Relaxed structures: R3m MoS2(0001) on P42/mnm GeO2(100)

8 cells of MoS2(0001) on 6 of GeO2(100), with [10-10] along [001]; the film is strained by +4.5% and +3.8% in the plane and −1.9% along its normal. The learned potential PET-MAD placed the film on the substrate, for up to three pairs of terminations. DFT then relaxed up to 6 Å on each side of the interface, with the rest of the substrate held and the rest of the film rigid, and the same atoms of each slab alone.

The interface (48 Ge, 32 Mo, 96 O and 64 S atoms), relaxed in r2SCAN+rVV10:
240
Lattice="5.7505 0 0 0 13.1987 0 0 0 56" pbc="T T F"
O 2.874 1.603 7.353
O 5.75 1.603 7.353
O 2.874 6.002 7.353
O 5.75 6.002 7.353
O 2.874 10.402 7.353
O 5.75 10.402 7.353
Ge 1.437 2.125 8.326
Ge 4.312 2.125 8.326
Ge 1.437 6.524 8.326
Ge 4.312 6.524 8.326
Ge 1.437 10.924 8.326
Ge 4.312 10.924 8.326
O 0 3.203 9.096
O 2.875 3.203 9.096
O 0 7.603 9.096
O 2.875 7.603 9.096
O 0 12.002 9.096
O 2.875 12.002 9.096
O 1.438 0.923 9.71
O 4.313 0.923 9.71
O 1.438 5.323 9.71
O 4.313 5.323 9.71
O 1.438 9.722 9.71
O 4.313 9.722 9.71
Ge 0 0.002 10.524
Ge 2.875 0.002 10.524
Ge 0 4.402 10.524
Ge 2.875 4.402 10.524
Ge 0 8.802 10.524
Ge 2.875 8.802 10.524
O 1.438 3.545 11.369
O 4.313 3.545 11.369
O 1.438 7.944 11.369
O 4.313 7.944 11.369
O 1.438 12.344 11.369
O 4.313 12.344 11.369
O 0 1.345 11.876
O 2.875 1.345 11.876
O 0 5.744 11.876
O 2.875 5.744 11.876
O 0 10.144 11.876
O 2.875 10.144 11.876
Ge 1.438 2.2 12.727
Ge 4.313 2.2 12.727
Ge 1.438 6.599 12.727
Ge 4.313 6.599 12.727
Ge 1.438 10.999 12.727
Ge 4.313 10.999 12.727
O 0 3.055 13.583
O 2.875 3.055 13.583
O 0 7.455 13.583
O 2.875 7.455 13.583
O 0 11.855 13.583
O 2.875 11.855 13.583
O 1.438 0.856 14.071
O 4.313 0.856 14.071
O 1.438 5.255 14.071
O 4.313 5.255 14.071
O 1.438 9.655 14.071
O 4.313 9.655 14.071
Ge 0 0 14.927
Ge 2.875 0 14.927
Ge 0 4.4 14.927
Ge 2.875 4.4 14.927
Ge 0 8.799 14.927
Ge 2.875 8.799 14.927
O 1.438 3.544 15.782
O 4.313 3.544 15.782
O 1.438 7.943 15.782
O 4.313 7.943 15.782
O 1.438 12.343 15.782
O 4.313 12.343 15.782
O 0 1.344 16.271
O 2.875 1.344 16.271
O 0 5.744 16.271
O 2.875 5.744 16.271
O 0 10.143 16.271
O 2.875 10.143 16.271
Ge 1.438 2.2 17.127
Ge 4.313 2.2 17.127
Ge 1.438 6.599 17.127
Ge 4.313 6.599 17.127
Ge 1.438 10.999 17.127
Ge 4.313 10.999 17.127
O 0 3.055 17.982
O 2.875 3.055 17.982
O 0 7.455 17.982
O 2.875 7.455 17.982
O 0 11.855 17.982
O 2.875 11.855 17.982
O 1.438 0.856 18.471
O 4.313 0.856 18.471
O 1.438 5.255 18.471
O 4.313 5.255 18.471
O 1.438 9.655 18.471
O 4.313 9.655 18.471
Ge 0 0 19.326
Ge 2.875 0 19.326
Ge 0 4.4 19.326
Ge 2.875 4.4 19.326
Ge 0 8.799 19.326
Ge 2.875 8.799 19.326
O 1.438 3.54 20.173
O 4.313 3.539 20.171
O 1.438 7.94 20.173
O 4.313 7.941 20.173
O 1.438 12.337 20.171
O 4.313 12.337 20.171
O 0.005 1.338 20.685
O 2.88 1.338 20.683
O 2.874 5.738 20.684
O 5.748 5.737 20.685
O 0.003 10.138 20.683
O 2.877 10.137 20.684
Ge 1.443 2.2 21.527
Ge 4.317 2.2 21.526
Ge 1.436 6.599 21.526
Ge 4.311 6.6 21.527
Ge 1.44 10.999 21.527
Ge 4.315 10.999 21.527
O 0.004 3.118 22.336
O 2.881 3.121 22.335
O 2.873 7.522 22.334
O 5.75 7.523 22.332
O 0.002 11.917 22.339
O 2.878 11.919 22.336
O 1.437 1.001 22.955
O 4.312 1.002 22.954
O 1.438 5.398 22.953
O 4.318 5.398 22.952
O 1.436 9.801 22.954
O 4.312 9.801 22.956
Ge 0.004 4.316 23.72
Ge 2.879 4.322 23.718
Ge 2.875 8.72 23.719
Ge 5.75 8.721 23.716
Ge 0.001 13.121 23.721
Ge 2.876 13.119 23.718
O 1.444 3.77 24.676
O 4.314 3.777 24.681
O 1.435 8.18 24.679
O 4.314 8.173 24.676
O 1.439 12.573 24.681
O 4.314 12.573 24.678
S 0.021 0.746 27.371
S 2.896 2.382 27.368
S 0.021 4.042 27.392
S 2.896 5.689 27.363
S 0.021 7.329 27.38
S 2.896 8.997 27.383
S 0.021 10.634 27.362
S 2.896 12.283 27.39
Mo 1.936 0.738 28.889
Mo 4.809 2.389 28.889
Mo 1.937 4.037 28.885
Mo 4.809 5.688 28.893
Mo 1.935 7.338 28.885
Mo 4.812 8.986 28.886
Mo 1.933 10.638 28.893
Mo 4.812 12.287 28.883
S 0.019 0.738 30.4
S 2.894 2.389 30.402
S 0.022 4.037 30.407
S 2.892 5.688 30.4
S 0.022 7.338 30.405
S 2.897 8.986 30.404
S 0.017 10.637 30.401
S 2.898 12.288 30.407
S 3.871 0.738 33.449
S 0.996 2.388 33.449
S 3.871 4.038 33.449
S 0.996 5.688 33.449
S 3.871 7.338 33.449
S 0.996 8.988 33.449
S 3.871 10.637 33.449
S 0.996 12.287 33.449
Mo 0.037 0.737 34.967
Mo 2.913 2.387 34.967
Mo 0.037 4.037 34.967
Mo 2.913 5.687 34.967
Mo 0.037 7.337 34.967
Mo 2.913 8.987 34.967
Mo 0.037 10.636 34.967
Mo 2.913 12.286 34.967
S 3.872 0.736 36.486
S 0.997 2.386 36.486
S 3.872 4.036 36.486
S 0.997 5.686 36.486
S 3.872 7.335 36.486
S 0.997 8.985 36.486
S 3.872 10.635 36.486
S 0.997 12.285 36.486
S 1.954 0.738 39.536
S 4.83 2.388 39.536
S 1.954 4.038 39.536
S 4.83 5.688 39.536
S 1.954 7.338 39.536
S 4.83 8.988 39.536
S 1.954 10.637 39.536
S 4.83 12.287 39.536
Mo 3.871 0.737 41.054
Mo 0.996 2.387 41.054
Mo 3.871 4.037 41.054
Mo 0.996 5.687 41.054
Mo 3.871 7.337 41.054
Mo 0.996 8.987 41.054
Mo 3.871 10.636 41.054
Mo 0.996 12.286 41.054
S 1.955 0.736 42.573
S 4.83 2.386 42.573
S 1.955 4.036 42.573
S 4.83 5.686 42.573
S 1.955 7.335 42.573
S 4.83 8.985 42.573
S 1.955 10.635 42.573
S 4.83 12.285 42.573
S 0.042 0.742 45.588
S 2.917 2.391 45.588
S 0.042 4.041 45.588
S 2.917 5.691 45.588
S 0.042 7.341 45.588
S 2.917 8.991 45.588
S 0.042 10.641 45.588
S 2.917 12.29 45.588
Mo 1.958 0.739 47.107
Mo 4.833 2.389 47.107
Mo 1.958 4.039 47.107
Mo 4.833 5.688 47.107
Mo 1.958 7.338 47.107
Mo 4.833 8.988 47.107
Mo 1.958 10.638 47.107
Mo 4.833 12.288 47.107
S 0.043 0.739 48.625
S 2.918 2.388 48.625
S 0.043 4.038 48.625
S 2.918 5.688 48.625
S 0.043 7.338 48.625
S 2.918 8.988 48.625
S 0.043 10.638 48.625
S 2.918 12.287 48.625

The strained slab of R3m MoS2(0001) alone (32 Mo and 64 S atoms), relaxed in r2SCAN+rVV10:
96
Lattice="5.7505 0 0 0 13.1987 0 0 0 34.56" pbc="T T F"
S 0.035 0.739 6.667
S 2.91 2.389 6.667
S 0.035 4.039 6.667
S 2.91 5.689 6.667
S 0.035 7.338 6.667
S 2.91 8.988 6.667
S 0.035 10.638 6.667
S 2.91 12.288 6.667
Mo 1.95 0.739 8.182
Mo 4.826 2.389 8.182
Mo 1.95 4.038 8.182
Mo 4.826 5.688 8.182
Mo 1.95 7.338 8.182
Mo 4.826 8.988 8.182
Mo 1.95 10.638 8.182
Mo 4.826 12.288 8.182
S 0.035 0.739 9.695
S 2.91 2.389 9.695
S 0.035 4.039 9.695
S 2.91 5.689 9.695
S 0.035 7.339 9.695
S 2.91 8.988 9.695
S 0.035 10.638 9.695
S 2.91 12.288 9.695
S 3.873 0.74 12.72
S 0.997 2.389 12.72
S 3.873 4.039 12.72
S 0.997 5.689 12.72
S 3.873 7.339 12.72
S 0.997 8.989 12.72
S 3.873 10.639 12.72
S 0.997 12.289 12.72
Mo 0.039 0.739 14.239
Mo 2.914 2.389 14.239
Mo 0.039 4.038 14.239
Mo 2.914 5.688 14.239
Mo 0.039 7.338 14.239
Mo 2.914 8.988 14.239
Mo 0.039 10.638 14.239
Mo 2.914 12.288 14.239
S 3.873 0.737 15.758
S 0.998 2.387 15.758
S 3.873 4.037 15.758
S 0.998 5.687 15.758
S 3.873 7.337 15.758
S 0.998 8.986 15.758
S 3.873 10.636 15.758
S 0.998 12.286 15.758
S 1.956 0.74 18.807
S 4.831 2.389 18.807
S 1.956 4.039 18.807
S 4.831 5.689 18.807
S 1.956 7.339 18.807
S 4.831 8.989 18.807
S 1.956 10.639 18.807
S 4.831 12.289 18.807
Mo 3.872 0.739 20.326
Mo 0.997 2.389 20.326
Mo 3.872 4.038 20.326
Mo 0.997 5.688 20.326
Mo 3.872 7.338 20.326
Mo 0.997 8.988 20.326
Mo 3.872 10.638 20.326
Mo 0.997 12.288 20.326
S 1.956 0.737 21.845
S 4.832 2.387 21.845
S 1.956 4.037 21.845
S 4.832 5.687 21.845
S 1.956 7.337 21.845
S 4.832 8.986 21.845
S 1.956 10.636 21.845
S 4.832 12.286 21.845
S 0.043 0.743 24.86
S 2.918 2.393 24.86
S 0.043 4.043 24.86
S 2.918 5.692 24.86
S 0.043 7.342 24.86
S 2.918 8.992 24.86
S 0.043 10.642 24.86
S 2.918 12.292 24.86
Mo 1.959 0.74 26.378
Mo 4.834 2.39 26.378
Mo 1.959 4.04 26.378
Mo 4.834 5.69 26.378
Mo 1.959 7.34 26.378
Mo 4.834 8.989 26.378
Mo 1.959 10.639 26.378
Mo 4.834 12.289 26.378
S 0.044 0.74 27.897
S 2.919 2.39 27.897
S 0.044 4.04 27.897
S 2.919 5.689 27.897
S 0.044 7.339 27.897
S 2.919 8.989 27.897
S 0.044 10.639 27.897
S 2.919 12.289 27.897
